Relaxed structures from a DFT study of the etch step *GaCl2 + *N + HF(g) + H2O(g) → *GaCl2-F + *N-H + H2O(g) (HF splitting its H-F bond over GaCl2 and N, with H2O as the proton's relay) on GaN(0001), with three Cl for every four top Ga atoms

They can include metastable forms and reference structures, such as a clean host or a free molecule. Learned potentials proposed many of the starting structures, and made any amorphous part.

A slab (Cl9FGa48H12N48O), relaxed in r2SCAN+rVV10 with the first 57 atoms held:
119
Lattice="11.0056 0 0 -5.5028 9.5311 0 0 0 27.5" pbc="T T F"
H 1.829 0.009 6
H -0.906 1.589 6
H 1.829 3.167 6
H 7.332 3.187 6
H 4.597 4.766 6
H 7.332 6.345 6
H 1.829 6.364 6
H -0.906 7.943 6
H 1.829 9.522 6
N 7.339 0.003 7.02
N 4.586 1.589 6.954
N 10.085 1.589 7.02
N 1.836 3.18 7.02
N 7.339 3.174 7.02
N -0.917 4.766 6.954
N 4.582 4.766 7.02
N -3.667 6.357 7.02
N 1.836 6.351 7.02
N -0.921 7.943 7.02
N 4.586 7.943 6.954
N -3.667 9.528 7.02
Ga 3.708 0.068 7.603
Ga 0.917 1.589 7.639
Ga 6.341 1.589 7.603
Ga 3.708 3.109 7.603
Ga -1.795 3.245 7.603
Ga 0.838 4.766 7.603
Ga 6.42 4.766 7.639
Ga -1.795 6.286 7.603
Ga 3.708 6.422 7.603
Ga 0.917 7.943 7.639
Ga 6.341 7.943 7.603
Ga 3.708 9.463 7.603
N 3.668 0 9.56
N 9.171 0 9.56
N 0.917 1.589 9.56
N 6.42 1.589 9.56
N -1.834 3.177 9.56
N 3.668 3.177 9.56
N 0.917 4.766 9.56
N 6.42 4.766 9.56
N -1.834 6.354 9.56
N 3.668 6.354 9.56
N -4.586 7.943 9.56
N 0.917 7.943 9.56
Ga 1.834 0 10.198
Ga 7.337 0 10.198
Ga -0.917 1.589 10.198
Ga 4.586 1.589 10.198
Ga 1.834 3.177 10.198
Ga 7.337 3.177 10.198
Ga -0.917 4.766 10.198
Ga 4.586 4.766 10.198
Ga -3.669 6.354 10.198
Ga 1.834 6.354 10.198
Ga -0.917 7.943 10.198
Ga 4.586 7.943 10.198
N 10.089 1.58 12.131
N 1.829 3.158 12.143
N 7.329 3.173 12.131
N -0.904 4.792 12.123
N 4.585 4.758 12.147
N 7.321 6.337 12.145
N 1.844 6.363 12.139
N -0.92 7.954 12.139
N 4.592 7.951 12.148
N 1.834 9.527 12.144
N 1.832 0 12.152
N 4.591 1.592 12.152
Ga -1.827 3.192 12.7
Ga 3.666 0.012 12.806
Ga 9.168 -0.001 12.803
Ga 0.904 1.577 12.816
Ga 6.424 1.583 12.805
Ga 3.66 3.171 12.81
Ga 6.412 4.745 12.814
Ga 0.937 4.763 12.757
Ga -1.85 6.371 12.766
Ga 3.687 6.359 12.788
Ga -4.581 7.936 12.812
Ga 0.912 7.946 12.787
N -1.802 3.238 14.606
N 0.942 4.77 14.701
N -1.853 6.375 14.709
N 3.69 6.36 14.729
N 0.904 7.937 14.734
N 3.669 0.015 14.752
N 9.163 0.013 14.759
N 0.865 1.571 14.773
N 6.447 1.582 14.759
N 3.636 3.165 14.753
N 6.412 4.702 14.776
N -4.57 7.915 14.754
Ga -0.896 4.799 15.205
Ga 1.851 6.355 15.288
Ga 4.591 1.6 15.427
Ga 10.021 1.64 15.353
Ga 7.416 3.143 15.36
Ga 1.809 3.156 15.427
Ga 4.565 4.746 15.417
Ga 7.323 6.32 15.426
Ga -0.937 7.957 15.361
Ga 4.606 7.951 15.418
Ga -3.678 9.519 15.441
Ga 1.829 9.514 15.428
F -0.819 5.016 17.115
Cl 8.732 2.387 17.238
O 1.812 6.339 17.212
H -0.915 6.026 17.404
Cl 1.364 3.188 17.532
Cl 7.375 5.809 17.526
H 1.868 7.279 17.55
Cl 4.782 1.686 17.557
Cl 4.3 4.8 17.582
H 2.595 5.83 17.561
Cl -0.968 7.675 17.58
Cl 4.629 8.024 17.56
Cl 1.752 9.236 17.596
Cl -3.612 9.518 17.572

A slab (Cl9FGa48H12N48O), relaxed in r2SCAN+rVV10 with the first 57 atoms held:
119
Lattice="11.0056 0 0 -5.5028 9.5311 0 0 0 27.5" pbc="T T F"
H 1.829 0.009 6
H -0.906 1.589 6
H 1.829 3.167 6
H 7.332 3.187 6
H 4.597 4.766 6
H 7.332 6.345 6
H 1.829 6.364 6
H -0.906 7.943 6
H 1.829 9.522 6
N 7.339 0.003 7.02
N 4.586 1.589 6.954
N 10.085 1.589 7.02
N 1.836 3.18 7.02
N 7.339 3.174 7.02
N -0.917 4.766 6.954
N 4.582 4.766 7.02
N -3.667 6.357 7.02
N 1.836 6.351 7.02
N -0.921 7.943 7.02
N 4.586 7.943 6.954
N -3.667 9.528 7.02
Ga 3.708 0.068 7.603
Ga 0.917 1.589 7.639
Ga 6.341 1.589 7.603
Ga 3.708 3.109 7.603
Ga -1.795 3.245 7.603
Ga 0.838 4.766 7.603
Ga 6.42 4.766 7.639
Ga -1.795 6.286 7.603
Ga 3.708 6.422 7.603
Ga 0.917 7.943 7.639
Ga 6.341 7.943 7.603
Ga 3.708 9.463 7.603
N 3.668 0 9.56
N 9.171 0 9.56
N 0.917 1.589 9.56
N 6.42 1.589 9.56
N -1.834 3.177 9.56
N 3.668 3.177 9.56
N 0.917 4.766 9.56
N 6.42 4.766 9.56
N -1.834 6.354 9.56
N 3.668 6.354 9.56
N -4.586 7.943 9.56
N 0.917 7.943 9.56
Ga 1.834 0 10.198
Ga 7.337 0 10.198
Ga -0.917 1.589 10.198
Ga 4.586 1.589 10.198
Ga 1.834 3.177 10.198
Ga 7.337 3.177 10.198
Ga -0.917 4.766 10.198
Ga 4.586 4.766 10.198
Ga -3.669 6.354 10.198
Ga 1.834 6.354 10.198
Ga -0.917 7.943 10.198
Ga 4.586 7.943 10.198
N 10.089 1.579 12.133
N 1.83 3.16 12.142
N 7.329 3.171 12.13
N -0.903 4.792 12.122
N 4.586 4.757 12.145
N 7.323 6.341 12.142
N 1.844 6.363 12.139
N 4.59 7.948 12.149
N -0.918 7.956 12.137
N 1.835 9.529 12.149
N 1.827 0.001 12.153
N 4.592 1.588 12.152
Ga -1.828 3.192 12.697
Ga 3.662 0.01 12.805
Ga 0.903 1.581 12.815
Ga 6.423 1.583 12.812
Ga 3.665 3.168 12.806
Ga 6.416 4.746 12.807
Ga 0.937 4.764 12.758
Ga -1.848 6.373 12.764
Ga 3.685 6.354 12.789
Ga 0.913 7.946 12.79
Ga 6.42 7.935 12.813
Ga 3.666 9.528 12.81
N -1.801 3.239 14.602
N 3.644 3.16 14.745
N 0.942 4.77 14.705
N -1.849 6.38 14.704
N 3.688 6.35 14.73
N 0.907 7.935 14.736
N 3.657 0.01 14.75
N 9.169 0.008 14.769
N 0.866 1.582 14.776
N 6.445 1.587 14.772
N 6.422 4.707 14.759
N 6.428 7.912 14.758
Ga -0.901 4.804 15.207
Ga 1.854 6.357 15.295
Ga 4.587 1.594 15.436
Ga 10.02 1.641 15.355
Ga 7.419 3.15 15.353
Ga 1.821 3.158 15.403
Ga 4.579 4.738 15.419
Ga 7.328 6.318 15.418
Ga 4.6 7.94 15.42
Ga -0.932 7.961 15.362
Ga -3.685 9.519 15.435
Ga 1.829 9.514 15.451
F -0.747 5.074 17.101
Cl 8.799 2.395 17.244
O 1.84 6.23 17.229
H -0.903 6.111 17.396
H 1.885 5.289 17.539
Cl 7.426 5.798 17.513
Cl 4.635 1.527 17.568
Cl 1.447 3.244 17.553
Cl 4.45 4.656 17.563
H 2.602 6.726 17.614
Cl -1.004 7.706 17.583
Cl 4.526 7.844 17.58
Cl 1.747 9.246 17.578
Cl -3.817 9.521 17.568

A slab (Cl9FGa48H12N48O), relaxed in r2SCAN+rVV10 with the first 57 atoms held:
119
Lattice="11.0056 0 0 -5.5028 9.5311 0 0 0 27.5" pbc="T T F"
H 1.829 0.009 6
H -0.906 1.589 6
H 1.829 3.167 6
H 7.332 3.187 6
H 4.597 4.766 6
H 7.332 6.345 6
H 1.829 6.364 6
H -0.906 7.943 6
H 1.829 9.522 6
N 7.339 0.003 7.02
N 4.586 1.589 6.954
N 10.085 1.589 7.02
N 1.836 3.18 7.02
N 7.339 3.174 7.02
N -0.917 4.766 6.954
N 4.582 4.766 7.02
N -3.667 6.357 7.02
N 1.836 6.351 7.02
N -0.921 7.943 7.02
N 4.586 7.943 6.954
N -3.667 9.528 7.02
Ga 3.708 0.068 7.603
Ga 0.917 1.589 7.639
Ga 6.341 1.589 7.603
Ga 3.708 3.109 7.603
Ga -1.795 3.245 7.603
Ga 0.838 4.766 7.603
Ga 6.42 4.766 7.639
Ga -1.795 6.286 7.603
Ga 3.708 6.422 7.603
Ga 0.917 7.943 7.639
Ga 6.341 7.943 7.603
Ga 3.708 9.463 7.603
N 3.668 0 9.56
N 9.171 0 9.56
N 0.917 1.589 9.56
N 6.42 1.589 9.56
N -1.834 3.177 9.56
N 3.668 3.177 9.56
N 0.917 4.766 9.56
N 6.42 4.766 9.56
N -1.834 6.354 9.56
N 3.668 6.354 9.56
N -4.586 7.943 9.56
N 0.917 7.943 9.56
Ga 1.834 0 10.198
Ga 7.337 0 10.198
Ga -0.917 1.589 10.198
Ga 4.586 1.589 10.198
Ga 1.834 3.177 10.198
Ga 7.337 3.177 10.198
Ga -0.917 4.766 10.198
Ga 4.586 4.766 10.198
Ga -3.669 6.354 10.198
Ga 1.834 6.354 10.198
Ga -0.917 7.943 10.198
Ga 4.586 7.943 10.198
N 7.346 0.006 12.112
N -0.898 1.608 12.126
N 7.329 3.19 12.138
N -0.92 4.77 12.147
N 1.821 6.35 12.129
N -0.917 7.939 12.128
N 4.581 7.929 12.145
N -3.688 9.522 12.149
N 4.584 1.578 12.154
N 1.857 3.175 12.154
N 4.586 4.758 12.156
N -3.67 6.363 12.159
Ga 9.185 0.017 12.73
Ga 0.92 7.955 12.743
Ga 0.931 1.595 12.805
Ga 6.431 1.586 12.768
Ga 3.688 3.165 12.835
Ga 9.164 3.179 12.779
Ga 0.916 4.756 12.79
Ga 6.419 4.778 12.815
Ga 3.645 6.342 12.786
Ga -1.83 6.362 12.806
Ga 6.401 7.938 12.83
Ga -1.849 9.511 12.782
N 9.197 0.044 14.641
N 0.936 1.601 14.744
N 6.465 1.568 14.706
N 9.158 3.179 14.72
N 0.911 4.746 14.734
N 3.596 6.328 14.731
N 0.938 7.983 14.656
N -1.862 9.475 14.714
N 3.725 3.133 14.826
N 6.423 4.785 14.76
N -1.817 6.376 14.764
N 6.352 7.931 14.819
Ga -0.902 1.597 15.345
Ga -0.924 4.762 15.346
Ga 4.477 7.943 15.34
Ga 1.887 9.506 15.332
Ga 4.634 1.49 15.354
Ga 1.855 3.172 15.439
Ga 7.327 3.179 15.37
Ga 4.588 4.783 15.445
Ga -3.664 6.363 15.442
Ga 1.754 6.372 15.374
Ga -0.845 7.951 15.416
Ga -3.683 9.53 15.427
Cl 5.229 0.325 17.224
O -1.135 4.4 17.21
Cl 0.376 6.725 17.234
Cl 3.091 8.316 17.182
Cl 10.005 1.547 17.535
Cl 6.977 2.998 17.523
H -1.139 3.464 17.541
Cl 4.581 5.353 17.53
Cl 1.923 0.088 17.566
Cl 1.886 3.457 17.569
Cl -3.282 6.438 17.588
H -1.694 4.97 17.774
H 7.954 3.956 19.299
F -2.278 4.288 19.7

A slab (Cl9FGa48H12N48O), relaxed in r2SCAN+rVV10 with the first 57 atoms held:
119
Lattice="11.0056 0 0 -5.5028 9.5311 0 0 0 27.5" pbc="T T F"
H 1.829 0.009 6
H -0.906 1.589 6
H 1.829 3.167 6
H 7.332 3.187 6
H 4.597 4.766 6
H 7.332 6.345 6
H 1.829 6.364 6
H -0.906 7.943 6
H 1.829 9.522 6
N 7.339 0.003 7.02
N 4.586 1.589 6.954
N 10.085 1.589 7.02
N 1.836 3.18 7.02
N 7.339 3.174 7.02
N -0.917 4.766 6.954
N 4.582 4.766 7.02
N -3.667 6.357 7.02
N 1.836 6.351 7.02
N -0.921 7.943 7.02
N 4.586 7.943 6.954
N -3.667 9.528 7.02
Ga 3.708 0.068 7.603
Ga 0.917 1.589 7.639
Ga 6.341 1.589 7.603
Ga 3.708 3.109 7.603
Ga -1.795 3.245 7.603
Ga 0.838 4.766 7.603
Ga 6.42 4.766 7.639
Ga -1.795 6.286 7.603
Ga 3.708 6.422 7.603
Ga 0.917 7.943 7.639
Ga 6.341 7.943 7.603
Ga 3.708 9.463 7.603
N 3.668 0 9.56
N 9.171 0 9.56
N 0.917 1.589 9.56
N 6.42 1.589 9.56
N -1.834 3.177 9.56
N 3.668 3.177 9.56
N 0.917 4.766 9.56
N 6.42 4.766 9.56
N -1.834 6.354 9.56
N 3.668 6.354 9.56
N -4.586 7.943 9.56
N 0.917 7.943 9.56
Ga 1.834 0 10.198
Ga 7.337 0 10.198
Ga -0.917 1.589 10.198
Ga 4.586 1.589 10.198
Ga 1.834 3.177 10.198
Ga 7.337 3.177 10.198
Ga -0.917 4.766 10.198
Ga 4.586 4.766 10.198
Ga -3.669 6.354 10.198
Ga 1.834 6.354 10.198
Ga -0.917 7.943 10.198
Ga 4.586 7.943 10.198
N 1.844 0.002 12.145
N 7.311 0.016 12.128
N 4.576 1.578 12.143
N 10.085 1.578 12.142
N 1.827 3.185 12.144
N 7.363 3.201 12.145
N 4.589 4.732 12.148
N -0.904 4.762 12.143
N 1.862 6.371 12.129
N -0.921 7.909 12.132
N 4.584 7.955 12.144
N 7.308 6.366 12.151
Ga 0.916 1.589 12.778
Ga 6.413 1.627 12.768
Ga 3.653 3.148 12.817
Ga -1.804 3.176 12.814
Ga 0.934 4.798 12.777
Ga 6.418 4.766 12.815
Ga -1.86 6.324 12.784
Ga 3.706 6.344 12.775
Ga 0.915 7.944 12.757
Ga -4.601 7.969 12.818
Ga -1.817 9.501 12.782
Ga 3.634 9.53 12.778
N 9.064 0.009 14.722
N 0.915 1.589 14.703
N 6.4 1.679 14.694
N 0.982 4.859 14.719
N -1.892 6.278 14.722
N 3.758 6.335 14.706
N 0.913 7.946 14.686
N -1.79 9.434 14.728
N 3.627 3.1 14.788
N -1.755 3.172 14.778
N 6.414 4.767 14.766
N -4.626 8.014 14.792
Ga 7.224 0.044 15.333
Ga 1.926 6.434 15.333
Ga -0.898 7.826 15.349
Ga 1.87 0.048 15.39
Ga 4.58 1.503 15.436
Ga 10.106 1.536 15.391
Ga 1.775 3.189 15.393
Ga 7.385 3.209 15.404
Ga 4.581 4.708 15.408
Ga 7.287 6.376 15.398
Ga 4.517 8.003 15.445
Ga -0.827 4.772 15.456
Cl 10.411 0.336 17.305
Cl 5.983 0.405 17.254
Cl 2.711 0.92 17.313
Cl 0.518 3.53 17.266
Cl -0.591 6.684 17.299
Cl 2.781 7.344 17.259
Cl 7.842 3.31 17.522
Cl 4.353 4.291 17.527
Cl 6.928 6.766 17.53
H -2.85 6.286 19.496
F -0.812 4.159 19.812
H -1.382 4.892 20.036
O -2.32 6.154 20.294
H -1.809 6.962 20.393

A slab (Cl9FGa48H10N48), relaxed in r2SCAN+rVV10 with the first 57 atoms held:
116
Lattice="11.0056 0 0 -5.5028 9.5311 0 0 0 27.5" pbc="T T F"
H 1.829 0.009 6
H -0.906 1.589 6
H 1.829 3.167 6
H 7.332 3.187 6
H 4.597 4.766 6
H 7.332 6.345 6
H 1.829 6.364 6
H -0.906 7.943 6
H 1.829 9.522 6
N 7.339 0.003 7.02
N 4.586 1.589 6.954
N 10.085 1.589 7.02
N 1.836 3.18 7.02
N 7.339 3.174 7.02
N -0.917 4.766 6.954
N 4.582 4.766 7.02
N -3.667 6.357 7.02
N 1.836 6.351 7.02
N -0.921 7.943 7.02
N 4.586 7.943 6.954
N -3.667 9.528 7.02
Ga 3.708 0.068 7.603
Ga 0.917 1.589 7.639
Ga 6.341 1.589 7.603
Ga 3.708 3.109 7.603
Ga -1.795 3.245 7.603
Ga 0.838 4.766 7.603
Ga 6.42 4.766 7.639
Ga -1.795 6.286 7.603
Ga 3.708 6.422 7.603
Ga 0.917 7.943 7.639
Ga 6.341 7.943 7.603
Ga 3.708 9.463 7.603
N 3.668 0 9.56
N 9.171 0 9.56
N 0.917 1.589 9.56
N 6.42 1.589 9.56
N -1.834 3.177 9.56
N 3.668 3.177 9.56
N 0.917 4.766 9.56
N 6.42 4.766 9.56
N -1.834 6.354 9.56
N 3.668 6.354 9.56
N -4.586 7.943 9.56
N 0.917 7.943 9.56
Ga 1.834 0 10.198
Ga 7.337 0 10.198
Ga -0.917 1.589 10.198
Ga 4.586 1.589 10.198
Ga 1.834 3.177 10.198
Ga 7.337 3.177 10.198
Ga -0.917 4.766 10.198
Ga 4.586 4.766 10.198
Ga -3.669 6.354 10.198
Ga 1.834 6.354 10.198
Ga -0.917 7.943 10.198
Ga 4.586 7.943 10.198
N 1.825 0.019 12.139
N 4.607 1.578 12.132
N 7.36 3.18 12.139
N 4.581 4.736 12.124
N 7.308 6.36 12.111
N 4.58 7.911 12.135
N -0.896 7.967 12.118
N 1.858 9.52 12.136
N -0.916 1.594 12.163
N 1.82 3.193 12.173
N -0.936 4.793 12.17
N 1.821 6.34 12.163
Ga -1.87 6.414 12.696
Ga 3.667 0.005 12.771
Ga 0.912 1.603 12.825
Ga 6.453 1.583 12.777
Ga 3.676 3.147 12.782
Ga -1.824 3.197 12.845
Ga 6.411 4.757 12.761
Ga 3.668 6.31 12.788
Ga 0.932 7.949 12.8
Ga 6.411 7.952 12.773
Ga 3.692 9.503 12.784
Ga 0.879 4.777 12.87
N -1.964 6.613 14.634
N 3.659 0.002 14.699
N 6.503 1.564 14.703
N 3.709 3.07 14.727
N 6.399 4.749 14.667
N 3.68 6.23 14.728
N -4.582 7.95 14.7
N 0.954 7.963 14.74
N 3.745 9.421 14.732
N 0.912 1.615 14.804
N -1.809 3.15 14.802
H -1.397 5.788 14.789
N 0.861 4.774 14.86
Ga 4.689 1.512 15.344
Ga 7.423 0 15.432
Ga 10.05 1.522 15.392
Ga 1.894 3.201 15.407
Ga 7.336 3.211 15.421
Ga 4.6 4.647 15.442
Ga 7.259 6.301 15.384
Ga 1.856 6.369 15.44
Ga 4.607 7.794 15.373
Ga -0.844 8.029 15.431
Ga -3.665 9.525 15.359
Ga -0.794 4.391 15.998
F -2.651 4.831 16.6
Cl 5.162 0.123 17.229
Cl 8.429 1.218 17.236
Cl 5.842 3.3 17.223
Cl 5.835 6.616 17.235
Cl 2.682 7.594 17.246
Cl 2.824 4.285 17.275
Cl -0.418 6.405 17.255
Cl 1.8 0.101 17.534
Cl -0.064 2.997 17.546

A slab (Cl9FGa48H10N48), relaxed in r2SCAN+rVV10 with the first 57 atoms held:
116
Lattice="11.0056 0 0 -5.5028 9.5311 0 0 0 27.5" pbc="T T F"
H 1.829 0.009 6
H -0.906 1.589 6
H 1.829 3.167 6
H 7.332 3.187 6
H 4.597 4.766 6
H 7.332 6.345 6
H 1.829 6.364 6
H -0.906 7.943 6
H 1.829 9.522 6
N 7.339 0.003 7.02
N 4.586 1.589 6.954
N 10.085 1.589 7.02
N 1.836 3.18 7.02
N 7.339 3.174 7.02
N -0.917 4.766 6.954
N 4.582 4.766 7.02
N -3.667 6.357 7.02
N 1.836 6.351 7.02
N -0.921 7.943 7.02
N 4.586 7.943 6.954
N -3.667 9.528 7.02
Ga 3.708 0.068 7.603
Ga 0.917 1.589 7.639
Ga 6.341 1.589 7.603
Ga 3.708 3.109 7.603
Ga -1.795 3.245 7.603
Ga 0.838 4.766 7.603
Ga 6.42 4.766 7.639
Ga -1.795 6.286 7.603
Ga 3.708 6.422 7.603
Ga 0.917 7.943 7.639
Ga 6.341 7.943 7.603
Ga 3.708 9.463 7.603
N 3.668 0 9.56
N 9.171 0 9.56
N 0.917 1.589 9.56
N 6.42 1.589 9.56
N -1.834 3.177 9.56
N 3.668 3.177 9.56
N 0.917 4.766 9.56
N 6.42 4.766 9.56
N -1.834 6.354 9.56
N 3.668 6.354 9.56
N -4.586 7.943 9.56
N 0.917 7.943 9.56
Ga 1.834 0 10.198
Ga 7.337 0 10.198
Ga -0.917 1.589 10.198
Ga 4.586 1.589 10.198
Ga 1.834 3.177 10.198
Ga 7.337 3.177 10.198
Ga -0.917 4.766 10.198
Ga 4.586 4.766 10.198
Ga -3.669 6.354 10.198
Ga 1.834 6.354 10.198
Ga -0.917 7.943 10.198
Ga 4.586 7.943 10.198
N 7.329 0.006 12.114
N -0.912 1.588 12.147
N 4.595 1.58 12.14
N 7.377 3.206 12.148
N 4.599 4.728 12.145
N 1.834 6.34 12.137
N 7.291 6.367 12.134
N -0.908 7.944 12.113
N 4.573 7.929 12.135
N -3.665 9.53 12.145
N 1.827 3.186 12.166
N -0.926 4.784 12.176
Ga -1.878 6.39 12.721
Ga 0.927 7.94 12.745
Ga 0.919 1.583 12.799
Ga 6.448 1.62 12.754
Ga 3.672 3.148 12.8
Ga 0.9 4.781 12.841
Ga 6.426 4.763 12.832
Ga 3.675 6.318 12.767
Ga 6.392 7.961 12.813
Ga -1.822 9.517 12.78
Ga 3.652 9.521 12.752
Ga -1.802 3.181 12.859
N -2.03 6.583 14.639
N 0.929 1.571 14.744
N 6.491 1.651 14.668
N 3.684 6.26 14.688
N 0.94 7.941 14.661
N -1.798 9.48 14.719
N 3.603 9.47 14.682
N -1.739 3.1 14.821
N 3.707 3.071 14.782
N 0.962 4.774 14.815
N 6.433 4.763 14.785
N 6.328 8.011 14.774
H -1.694 5.683 14.94
Ga 7.282 0.017 15.314
Ga 4.687 1.491 15.339
Ga 1.868 0.002 15.405
Ga 10.091 1.435 15.378
Ga 1.892 3.126 15.38
Ga 4.597 4.703 15.427
Ga 1.864 6.41 15.411
Ga -0.844 7.923 15.398
Ga 4.483 7.893 15.36
Ga 7.417 3.216 15.494
Ga 7.209 6.403 15.48
Ga -0.595 4.286 15.911
F -2.072 4.924 16.712
Cl 5.661 0.326 17.15
Cl -0.118 6.732 17.231
Cl 3.002 7.636 17.184
Cl 2.354 0.44 17.485
Cl 9.896 0.964 17.493
Cl 0.85 3.457 17.46
Cl 4.019 4.464 17.509
Cl 6.659 6.726 17.546
Cl 7.088 3.041 17.614

A slab (Cl9FGa48H10N48), relaxed in r2SCAN+rVV10 with the first 57 atoms held:
116
Lattice="11.0056 0 0 -5.5028 9.5311 0 0 0 27.5" pbc="T T F"
H 1.829 0.009 6
H -0.906 1.589 6
H 1.829 3.167 6
H 7.332 3.187 6
H 4.597 4.766 6
H 7.332 6.345 6
H 1.829 6.364 6
H -0.906 7.943 6
H 1.829 9.522 6
N 7.339 0.003 7.02
N 4.586 1.589 6.954
N 10.085 1.589 7.02
N 1.836 3.18 7.02
N 7.339 3.174 7.02
N -0.917 4.766 6.954
N 4.582 4.766 7.02
N -3.667 6.357 7.02
N 1.836 6.351 7.02
N -0.921 7.943 7.02
N 4.586 7.943 6.954
N -3.667 9.528 7.02
Ga 3.708 0.068 7.603
Ga 0.917 1.589 7.639
Ga 6.341 1.589 7.603
Ga 3.708 3.109 7.603
Ga -1.795 3.245 7.603
Ga 0.838 4.766 7.603
Ga 6.42 4.766 7.639
Ga -1.795 6.286 7.603
Ga 3.708 6.422 7.603
Ga 0.917 7.943 7.639
Ga 6.341 7.943 7.603
Ga 3.708 9.463 7.603
N 3.668 0 9.56
N 9.171 0 9.56
N 0.917 1.589 9.56
N 6.42 1.589 9.56
N -1.834 3.177 9.56
N 3.668 3.177 9.56
N 0.917 4.766 9.56
N 6.42 4.766 9.56
N -1.834 6.354 9.56
N 3.668 6.354 9.56
N -4.586 7.943 9.56
N 0.917 7.943 9.56
Ga 1.834 0 10.198
Ga 7.337 0 10.198
Ga -0.917 1.589 10.198
Ga 4.586 1.589 10.198
Ga 1.834 3.177 10.198
Ga 7.337 3.177 10.198
Ga -0.917 4.766 10.198
Ga 4.586 4.766 10.198
Ga -3.669 6.354 10.198
Ga 1.834 6.354 10.198
Ga -0.917 7.943 10.198
Ga 4.586 7.943 10.198
N 4.6 1.607 12.147
N 10.068 1.605 12.136
N 1.842 3.121 12.101
N 7.32 3.197 12.142
N -0.928 4.775 12.106
N 1.827 6.354 12.139
N -0.909 7.949 12.145
N -3.655 9.526 12.143
N 1.844 9.521 12.147
N 4.549 4.785 12.173
N 7.341 6.327 12.16
N 4.611 7.946 12.165
Ga 0.914 4.717 12.636
Ga 3.692 0.017 12.798
Ga 9.185 0.004 12.793
Ga 0.892 1.565 12.776
Ga 6.438 1.593 12.787
Ga -1.851 3.213 12.779
Ga 3.648 3.172 12.807
Ga 6.38 4.759 12.829
Ga -1.816 6.357 12.798
Ga 3.639 6.394 12.834
Ga -4.542 7.931 12.804
Ga 0.919 7.936 12.829
N 0.937 4.547 14.522
N 3.726 0.053 14.736
N 0.837 1.517 14.705
N 6.472 1.635 14.729
N -1.832 3.298 14.704
H 1.596 5.296 14.699
N -1.769 6.352 14.74
N 9.22 0.019 14.753
N 3.603 3.17 14.772
N 6.319 4.755 14.803
N 3.636 6.471 14.808
N -4.449 7.921 14.771
N 0.938 8.013 14.756
Ga 1.902 0.029 15.394
Ga 7.381 0.071 15.355
Ga 4.633 1.637 15.405
Ga 10.016 1.686 15.362
Ga 1.773 3.029 15.432
Ga -0.772 4.822 15.404
Ga 4.457 4.795 15.415
Ga -3.597 6.282 15.403
Ga -0.892 7.962 15.427
Ga 4.722 8.006 15.403
Ga 7.369 3.217 15.473
Ga 2.03 6.839 15.934
F 0.466 6.069 16.588
Cl 8.496 1.874 17.215
Cl 0.174 3.445 17.171
Cl 2.171 1.077 17.343
Cl 7.811 5.202 17.343
Cl 5.259 2.322 17.42
Cl 3.291 5.067 17.369
Cl 5.262 8.009 17.522
Cl -1.374 8.095 17.539
Cl 2.051 8.48 17.47
